Relaxed structures: F-43m GaP(110) on F-43m GaN(110)

2 cells of GaP(110) on 3 of GaN(110), with [001] along [1-1-2]; the film is strained by +1.3% and +1.3% in the plane and −0.5% along its normal. The learned potential PET-MAD placed the film on the substrate, for up to three pairs of terminations. DFT then relaxed up to 6 Å on each side of the interface, with the rest of the substrate held and the rest of the film rigid, and the same atoms of each slab alone.

The strained slab of F-43m GaP(110) alone (20 Ga and 20 P atoms), relaxed in r2SCAN+rVV10:
40
Lattice="3.1795 4.4965 0 -6.359 4.4965 0 0 0 30.72" pbc="T T F"
P 0.812 5.855 6.586
P -2.368 8.103 6.586
Ga 1.749 3.809 7.176
Ga -1.43 6.057 7.176
Ga -1.648 2.377 8.609
Ga -4.827 4.625 8.608
P 0.726 2.361 8.684
P -2.454 4.61 8.685
Ga 1.538 3.51 10.605
Ga -1.641 5.758 10.606
P 0.74 5.754 10.571
P -2.44 8.002 10.571
Ga -1.654 2.374 12.493
P 0.724 2.363 12.493
Ga -4.834 4.622 12.493
P -2.455 4.611 12.493
Ga 1.525 3.498 14.404
Ga -1.654 5.747 14.404
P 0.724 5.735 14.404
P -2.455 7.984 14.404
Ga -1.654 2.374 16.316
P 0.724 2.363 16.316
Ga -4.834 4.622 16.316
P -2.455 4.611 16.316
Ga 1.525 3.498 18.227
Ga -1.654 5.747 18.227
P 0.724 5.735 18.227
P -2.455 7.984 18.227
Ga -1.645 2.384 20.115
P 0.738 2.382 20.148
Ga -4.825 4.633 20.115
P -2.442 4.63 20.148
P 0.723 5.734 22.037
P -2.456 7.983 22.037
Ga 1.528 3.5 22.11
Ga -1.651 5.748 22.11
Ga -1.435 2.687 23.546
Ga -4.615 4.936 23.546
P 0.807 2.486 24.134
P -2.373 4.735 24.134
